Relaxed surfaces of BaCaLa6Cu4N8 (Amm2)

Miller indices refer to the conventional cell with roughly a = 10.8 Å, b = 5.4 Å, c = 12.1 Å. A slab's termination, or an adsorbate's site, needn't be the most stable one. Unless it was free, the lattice is the bulk crystal's, which may come from another functional.

A (100) slab with BaCuLaN2 beyond the crystal's formula (Ba2CaCu5La7N10), relaxed in r2SCAN:
25
Lattice="5.3862 0 0 2.6931 6.0924 0 0 0 26.5285" pbc="T T F"
Ba 5.386 4.292 7.641
Cu 2.693 6.031 8.049
N 5.386 1.762 8.104
La 2.693 1.901 8.068
N 2.693 4.137 8.109
N 2.693 1.943 10.546
Cu 2.693 0.047 10.646
La 5.386 1.936 10.636
La 2.693 4.375 10.638
N 5.386 4.294 10.694
La 2.693 1.873 13.264
N 5.386 1.86 13.264
N 2.693 4.211 13.264
Ca 5.386 4.253 13.264
Cu 2.693 6.088 13.264
N 5.386 4.294 15.835
Cu 2.693 0.047 15.882
La 5.386 1.936 15.893
La 2.693 4.375 15.89
N 2.693 1.943 15.983
N 5.386 1.762 18.424
N 2.693 4.137 18.419
La 2.693 1.901 18.46
Cu 2.693 6.031 18.48
Ba 5.386 4.292 18.888

A (100) slab with Ba2La2N4 beyond the crystal's formula (Ba6Ca4Cu16La26N36), relaxed in r2SCAN:
88
Lattice="6.6611 0 0 2.3058 9.8527 0 0 0 37.2571" pbc="T T F"
Ba 3.845 1.704 7.563
Ba 1.753 6.656 7.688
Cu 4.442 4.888 8.033
Cu 8.858 9.822 8.018
N 1.549 0.693 8.09
N 2.72 4.118 8.108
La 5.106 8.134 8.098
N 7.129 9.064 8.101
La 7.299 3.238 8.204
N 6.096 5.628 8.154
N 0.884 3.342 10.558
La 3.061 4.111 10.633
N 5.176 8.182 10.55
La 7.314 9.286 10.634
La 1.682 0.785 10.655
N 3.73 1.624 10.728
La 6.355 5.721 10.663
N 1.77 6.706 10.699
Cu 3.446 7.419 10.651
La 7.293 3.226 13.204
N 1.635 0.735 13.314
Ca 3.83 1.682 13.259
N 2.771 4.148 13.282
Cu 4.478 4.917 13.303
N 6.175 5.655 13.278
Ca 1.702 6.65 13.26
La 5.085 8.133 13.266
N 7.204 9.096 13.278
Cu 8.917 9.836 13.311
N 3.904 1.726 15.756
Cu 5.616 2.484 15.805
N 1.729 6.658 15.752
Cu 3.438 7.406 15.82
La 1.738 0.779 15.927
N 7.344 3.248 15.89
La 2.87 4.207 15.857
La 6.24 5.69 15.923
N 5.166 8.167 15.908
La 7.341 9.14 15.874
N 1.656 0.733 18.629
Ba 4.101 1.816 18.629
La 7.324 3.236 18.629
N 2.741 4.156 18.629
Cu 4.467 4.918 18.629
N 6.145 5.651 18.629
Ba 1.921 6.736 18.629
La 5.139 8.161 18.629
N 7.221 9.083 18.629
Cu 8.948 9.845 18.629
La 1.738 0.779 21.33
La 6.24 5.69 21.334
N 5.166 8.167 21.349
N 7.344 3.248 21.368
La 2.87 4.207 21.4
Cu 3.438 7.406 21.437
La 7.341 9.14 21.383
N 3.904 1.726 21.501
Cu 5.616 2.484 21.452
N 1.729 6.658 21.505
N 1.635 0.735 23.943
Cu 8.917 9.836 23.946
Ca 3.83 1.682 23.998
N 2.771 4.148 23.975
Cu 4.478 4.917 23.954
N 6.175 5.655 23.98
Ca 1.702 6.65 23.997
La 5.085 8.133 23.991
N 7.204 9.096 23.979
La 7.293 3.226 24.053
N 3.73 1.624 26.529
La 1.682 0.785 26.602
La 3.061 4.111 26.624
La 6.355 5.721 26.594
N 1.77 6.706 26.558
Cu 3.446 7.419 26.606
La 7.314 9.286 26.623
N 0.884 3.342 26.7
N 5.176 8.182 26.707
La 7.299 3.238 29.053
N 2.72 4.118 29.149
N 6.096 5.628 29.103
N 1.549 0.693 29.167
Cu 4.442 4.888 29.224
La 5.106 8.134 29.159
N 7.129 9.064 29.157
Cu 8.858 9.822 29.239
Ba 1.753 6.656 29.569
Ba 3.845 1.704 29.694

A (100) slab with Ba3CaCu2La4N6 beyond the crystal's formula (Ba6Ca4Cu14La22N30), relaxed in r2SCAN:
76
Lattice="6.6611 0 0 2.3058 9.8527 0 0 0 37.2571" pbc="T T F"
Ba 4.883 2.708 7.959
Ba 3.821 7.05 7.968
N 4.378 4.884 8.923
La 1.635 0.777 10.64
N 3.774 1.657 10.639
La 6.057 5.544 10.644
La 2.719 4.234 10.691
N 4.986 8.101 10.665
La 7.144 8.995 10.689
Cu 5.497 2.339 10.83
N 7.191 3.144 10.781
N 1.566 6.622 10.766
Cu 3.232 7.413 10.836
N 1.545 0.674 13.139
N 6.006 5.607 13.248
N 7.092 9.036 13.197
Cu 8.807 9.784 13.215
Ca 3.715 1.647 13.259
La 7.126 3.142 13.311
N 2.614 4.1 13.277
Cu 4.319 4.854 13.281
Ca 8.174 6.565 13.284
La 4.921 8.066 13.28
N 3.769 1.66 15.745
Cu 5.481 2.415 15.84
N 1.585 6.608 15.758
Cu 3.296 7.359 15.832
La 1.608 0.708 15.946
La 2.74 4.157 15.884
La 6.089 5.641 15.947
N 5.03 8.121 15.926
La 7.219 9.085 15.862
N 7.214 3.178 15.956
N 1.539 0.672 18.629
Ba 3.965 1.754 18.629
La 7.187 3.18 18.629
N 2.616 4.103 18.629
Cu 4.338 4.865 18.629
N 6.014 5.61 18.629
Ba 1.79 6.685 18.629
La 5.016 8.106 18.629
N 7.101 9.033 18.629
Cu 8.823 9.79 18.629
La 1.608 0.708 21.311
N 7.214 3.178 21.301
La 6.089 5.641 21.31
N 5.03 8.121 21.331
Cu 5.481 2.415 21.417
La 2.74 4.157 21.373
Cu 3.296 7.359 21.425
La 7.219 9.085 21.395
N 3.769 1.66 21.512
N 1.585 6.608 21.499
La 7.126 3.142 23.947
Ca 3.715 1.647 23.998
N 2.614 4.1 23.981
Cu 4.319 4.854 23.976
N 6.006 5.607 24.009
Ca 8.174 6.565 23.973
La 4.921 8.066 23.978
Cu 8.807 9.784 24.042
N 1.545 0.674 24.118
N 7.092 9.036 24.061
Cu 5.497 2.339 26.427
Cu 3.232 7.413 26.421
N 7.191 3.144 26.477
N 1.566 6.622 26.491
La 1.635 0.777 26.617
N 3.774 1.657 26.618
La 2.719 4.234 26.566
La 6.057 5.544 26.613
N 4.986 8.101 26.593
La 7.144 8.995 26.568
N 4.378 4.884 28.334
Ba 4.883 2.708 29.299
Ba 3.821 7.05 29.289
